Relaxed structures: I4/mmm NbPd3(001) on P63/mmc Hf3Al3C5(0001)

3 cells of NbPd3(001) on 5 of Hf3Al3C5(0001), with [110] along [1-100]; the film is strained by +4.1% and +0.2% in the plane and −2.2% along its normal. The learned potential PET-MAD placed the film on the substrate, for up to three pairs of terminations. DFT then relaxed up to 6 Å on each side of the interface, with the rest of the substrate held and the rest of the film rigid, and the same atoms of each slab alone.

The interface (15 Al, 25 C, 15 Hf, 9 Nb and 27 Pd atoms), relaxed in r2SCAN+rVV10:
91
Lattice="0 5.737 0 -8.2807 -2.8685 0 0 0 38.4" pbc="T T F"
Al -6.627 -0.002 7.323
Al -3.315 -0.002 7.323
Al -4.971 2.866 7.323
Al -1.659 2.866 7.323
Al -0.003 5.735 7.323
C -6.627 -1.915 7.543
C -4.971 0.953 7.543
C -1.659 0.953 7.543
C -3.315 3.822 7.543
C -0.003 3.822 7.543
Al -6.623 -1.911 9.502
Al -8.279 0.957 9.502
Al -4.967 0.957 9.502
Al -1.655 0.957 9.502
Al -3.311 3.826 9.502
C -6.624 0.001 10.412
C -3.312 0.001 10.412
C 0 0.001 10.412
C -4.968 2.869 10.412
C -1.656 2.869 10.412
Hf -4.969 -0.957 11.795
Hf -6.625 1.912 11.795
Hf -3.313 1.912 11.795
Hf -0.001 1.912 11.795
Hf -1.657 4.78 11.795
C -6.625 -1.912 13.091
C -4.968 0.956 13.091
C -1.656 0.956 13.091
C -3.312 3.825 13.091
C 0 3.825 13.091
Hf -6.627 -0.001 14.438
Hf -3.312 -0.003 14.415
Hf -4.97 2.868 14.435
Hf -1.657 2.87 14.416
Hf -0.004 5.733 14.416
C -8.258 -0.963 15.777
C -4.991 -0.943 15.818
C -6.608 1.925 15.821
C -3.337 1.904 15.774
C -1.655 4.761 15.76
Hf -1.658 0.957 17.015
Hf -6.661 -1.912 17.053
Hf -4.932 0.962 17.051
Hf -3.298 3.831 17.063
Hf -0.022 3.831 17.068
C -3.292 -0.017 18.394
C -1.663 2.834 18.362
C -0.032 5.72 18.408
C -4.887 2.886 18.741
C -6.711 0.017 18.781
Al -1.67 4.694 19.292
Al -4.943 -0.858 19.351
Al -3.19 1.786 19.38
Al -0.136 1.794 19.384
Al -6.648 2.021 19.36
Pd -1.649 2.911 21.251
Nb -6.95 0.095 21.427
Pd -4.301 0.191 21.502
Pd -7.19 3.045 21.532
Nb -4.571 3.013 21.453
Nb -1.583 0.141 21.77
Pd -3.014 1.652 23.43
Pd -0.209 1.664 23.447
Pd -3.002 4.39 23.406
Pd -0.22 4.376 23.415
Pd -5.743 -1.269 23.488
Pd -5.76 1.585 23.479
Pd -1.611 0.147 25.341
Pd -7.124 0.157 25.427
Nb -4.356 0.164 25.408
Nb -7.147 3.019 25.398
Pd -4.38 3.026 25.418
Nb -1.616 3.024 25.433
Pd -5.753 -1.28 27.332
Pd -5.753 1.588 27.332
Pd -2.992 1.589 27.332
Pd -0.233 1.588 27.332
Pd -2.993 4.456 27.332
Pd -0.232 4.457 27.332
Nb -7.129 0.16 29.327
Pd -4.375 0.154 29.301
Nb -1.609 0.16 29.327
Pd -7.135 3.022 29.301
Nb -4.369 3.029 29.327
Pd -1.614 3.022 29.301
Pd -5.751 -1.279 31.121
Pd -5.75 1.59 31.12
Pd -2.991 1.589 31.121
Pd -0.23 1.59 31.12
Pd -2.99 4.459 31.12
Pd -0.231 4.458 31.121

The strained slab of I4/mmm NbPd3(001) alone (9 Nb and 27 Pd atoms), relaxed in r2SCAN+rVV10:
36
Lattice="0 5.737 0 -8.2807 -2.8685 0 0 0 23.04" pbc="T T F"
Pd -4.413 0.208 6.716
Pd -7.173 3.076 6.716
Pd -1.653 3.076 6.716
Nb -7.169 0.205 6.776
Nb -1.648 0.205 6.776
Nb -4.408 3.074 6.776
Pd -5.791 -1.228 8.64
Pd -3.03 1.64 8.64
Pd -0.27 4.509 8.64
Pd -5.791 1.641 8.65
Pd -0.27 1.641 8.65
Pd -3.031 4.509 8.65
Pd -7.171 0.205 10.603
Nb -4.41 0.206 10.635
Pd -1.651 0.205 10.603
Nb -7.171 3.075 10.635
Pd -4.411 3.074 10.603
Nb -1.65 3.075 10.635
Pd -5.791 -1.228 12.54
Pd -5.791 1.639 12.54
Pd -3.031 1.64 12.54
Pd -0.271 1.639 12.54
Pd -3.031 4.508 12.54
Pd -0.27 4.508 12.54
Nb -7.167 0.212 14.535
Pd -4.413 0.205 14.509
Nb -1.647 0.212 14.535
Pd -7.173 3.074 14.509
Nb -4.407 3.08 14.535
Pd -1.652 3.074 14.509
Pd -5.789 -1.228 16.329
Pd -5.788 1.642 16.328
Pd -3.029 1.64 16.329
Pd -0.268 1.642 16.328
Pd -3.028 4.51 16.328
Pd -0.269 4.509 16.329

The interface (15 Al, 25 C, 15 Hf, 9 Nb and 27 Pd atoms), relaxed in r2SCAN+rVV10:
91
Lattice="0 5.737 0 -8.2807 -2.8685 0 0 0 38.4" pbc="T T F"
Al -6.627 -0.002 7.351
Al -3.315 -0.002 7.351
Al -4.971 2.866 7.351
Al -1.659 2.866 7.351
Al -0.003 5.735 7.351
C -6.627 -1.915 7.572
C -4.971 0.953 7.572
C -1.659 0.953 7.572
C -3.315 3.822 7.572
C -0.003 3.822 7.572
Al -6.623 -1.911 9.531
Al -8.279 0.957 9.531
Al -4.967 0.957 9.531
Al -1.655 0.957 9.531
Al -3.311 3.826 9.531
C -6.624 0.001 10.441
C -3.312 0.001 10.441
C 0 0.001 10.441
C -4.968 2.869 10.441
C -1.656 2.869 10.441
Hf -4.969 -0.957 11.824
Hf -6.625 1.912 11.824
Hf -3.313 1.912 11.824
Hf -0.001 1.912 11.824
Hf -1.657 4.78 11.824
C -6.625 -1.912 13.12
C -4.968 0.956 13.12
C -1.656 0.956 13.12
C -3.312 3.825 13.12
C 0 3.825 13.12
Hf -3.312 0 14.448
Hf -6.625 -0.001 14.453
Hf -8.28 2.868 14.454
Hf -4.969 2.87 14.46
Hf -1.653 2.869 14.46
C -8.28 -0.954 15.81
C -4.966 -0.961 15.815
C -6.623 1.914 15.811
C -3.31 1.91 15.81
C -1.654 4.777 15.815
Hf -6.634 -1.909 17.085
Hf -8.264 0.959 17.084
Hf -4.961 0.958 17.079
Hf -1.661 0.957 17.08
Hf -3.31 3.832 17.092
C -6.636 -0.008 18.494
C -3.309 -0.015 18.46
C -8.262 2.862 18.503
C -4.959 2.857 18.553
C -1.661 2.858 18.553
Al -4.977 -0.937 19.344
Al -1.641 4.801 19.349
Al -3.312 1.829 19.422
Al -6.587 1.881 19.406
Al -0.031 1.893 19.401
Pd -4.765 3.071 21.206
Pd -1.895 3.071 21.214
Pd -7.515 -2.53 21.367
Pd -7.431 0.342 21.382
Pd -4.713 0.268 21.493
Pd -1.955 0.265 21.495
Pd -3.333 4.456 23.211
Nb -6.089 -1.191 23.269
Pd -6.099 1.776 23.268
Nb -3.331 1.785 23.291
Pd -0.564 1.773 23.271
Nb -0.577 4.554 23.271
Pd -7.489 -2.582 25.23
Pd -7.455 0.286 25.229
Pd -4.702 0.278 25.197
Pd -1.963 0.278 25.197
Pd -4.719 3.155 25.243
Pd -1.946 3.158 25.244
Nb -3.334 -1.149 27.143
Nb -6.094 1.72 27.143
Nb -0.574 1.72 27.143
Pd -6.091 -1.152 27.181
Pd -3.33 1.717 27.181
Pd -0.57 4.585 27.181
Pd -7.471 -2.586 29.142
Pd -7.469 0.284 29.142
Pd -4.711 0.283 29.142
Pd -1.948 0.284 29.142
Pd -4.709 3.153 29.142
Pd -1.951 3.151 29.142
Nb -6.087 -1.148 30.991
Nb -3.326 1.72 30.991
Nb -0.566 4.589 30.991
Pd -3.333 -1.147 31.058
Pd -6.093 1.721 31.058
Pd -0.573 1.721 31.058

The strained slab of I4/mmm NbPd3(001) alone (9 Nb and 27 Pd atoms), relaxed in r2SCAN+rVV10:
36
Lattice="0 5.737 0 -8.2807 -2.8685 0 0 0 23.04" pbc="T T F"
Pd -7.474 -2.579 6.721
Pd -7.476 0.289 6.725
Pd -4.715 0.29 6.721
Pd -1.955 0.289 6.724
Pd -4.715 3.158 6.725
Pd -1.954 3.158 6.722
Nb -6.095 -1.144 8.536
Pd -3.335 -1.144 8.524
Pd -6.095 1.723 8.524
Nb -3.335 1.723 8.536
Pd -0.575 1.721 8.524
Nb -0.575 4.594 8.536
Pd -7.475 -2.579 10.51
Pd -7.475 0.289 10.509
Pd -4.715 0.29 10.51
Pd -1.955 0.289 10.51
Pd -4.715 3.158 10.509
Pd -1.955 3.158 10.51
Nb -3.337 -1.144 12.412
Nb -6.097 1.724 12.412
Nb -0.577 1.724 12.412
Pd -6.093 -1.147 12.451
Pd -3.333 1.722 12.451
Pd -0.573 4.59 12.451
Pd -7.474 -2.581 14.411
Pd -7.472 0.289 14.412
Pd -4.714 0.288 14.411
Pd -1.951 0.289 14.412
Pd -4.712 3.157 14.412
Pd -1.954 3.156 14.411
Nb -6.09 -1.143 16.261
Pd -3.336 -1.143 16.328
Pd -6.096 1.726 16.328
Nb -3.329 1.725 16.261
Pd -0.576 1.726 16.328
Nb -0.569 4.593 16.261

The interface (15 Al, 25 C, 15 Hf, 9 Nb and 27 Pd atoms), relaxed in r2SCAN+rVV10:
91
Lattice="0 5.737 0 -8.2807 -2.8685 0 0 0 38.4" pbc="T T F"
Al -8.276 -0.955 7.4
Al -4.964 -0.955 7.4
Al -6.62 1.913 7.4
Al -3.308 1.913 7.4
Al -1.652 4.782 7.4
C -6.619 -0.001 7.937
C -3.307 -0.001 7.937
C -8.275 2.868 7.937
C -4.963 2.868 7.937
C -1.651 2.868 7.937
Hf -6.625 -1.913 9.611
Hf -4.969 0.956 9.611
Hf -1.657 0.956 9.611
Hf -3.313 3.824 9.611
Hf -0.001 3.824 9.611
C -4.97 -0.958 10.808
C -6.626 1.911 10.808
C -3.313 1.911 10.808
C -0.001 1.911 10.808
C -1.657 4.779 10.808
Hf -6.625 0 12.174
Hf -3.312 0 12.174
Hf 0 0 12.174
Hf -4.968 2.869 12.174
Hf -1.656 2.869 12.174
C -6.625 -1.912 13.53
C -4.968 0.956 13.53
C -1.656 0.956 13.53
C -3.312 3.825 13.53
C 0 3.825 13.53
Hf -4.953 -0.954 14.764
Hf -6.615 1.901 14.757
Hf -3.309 1.921 14.773
Hf -0.003 1.901 14.758
Hf -1.665 4.784 14.764
C -6.622 0.004 16.296
C -3.314 0.011 16.274
C -0.007 0.003 16.284
C -4.932 2.869 16.251
C -1.698 2.87 16.256
Al -6.573 -1.946 16.975
Al -0.057 3.801 16.975
Al -4.938 0.977 17.062
Al -1.682 0.973 17.063
Al -3.315 3.873 17.096
Al -6.694 -0.05 18.846
C -6.601 -1.925 18.927
Al -8.214 2.82 18.876
C -0.025 3.813 18.93
C -5.072 0.962 19.092
C -1.556 0.966 19.092
Al -4.976 2.886 19.213
Al -1.653 2.888 19.197
C -3.314 3.89 19.18
Al -3.311 0.136 19.429
Pd -6.33 -1.826 21.113
Pd -0.299 3.918 21.112
Nb -5.769 1.013 21.278
Nb -0.85 1.029 21.293
Nb -3.315 3.833 21.38
Pd -3.312 0.965 21.734
Pd -7.465 -0.425 23.222
Pd -7.44 2.441 23.221
Pd -4.763 -0.551 23.314
Pd -1.861 -0.544 23.316
Pd -4.741 2.489 23.333
Pd -1.881 2.498 23.327
Nb -6.115 -1.876 25.243
Pd -6.074 0.983 25.21
Nb -3.311 0.988 25.202
Pd -0.546 0.986 25.209
Nb -0.505 3.868 25.246
Pd -3.309 3.863 25.262
Pd -7.451 -0.444 27.16
Pd -4.69 -0.443 27.16
Pd -1.93 -0.444 27.16
Pd -7.45 2.425 27.16
Pd -4.69 2.424 27.16
Pd -1.93 2.425 27.16
Pd -6.072 -1.878 29.129
Pd -3.312 0.99 29.129
Pd -0.552 3.859 29.129
Nb -6.066 0.997 29.156
Nb -0.546 0.997 29.156
Nb -3.306 3.865 29.156
Pd -7.448 -0.442 30.949
Pd -4.689 -0.443 30.949
Pd -1.927 -0.442 30.949
Pd -7.449 2.426 30.949
Pd -4.688 2.427 30.949
Pd -1.928 2.425 30.949
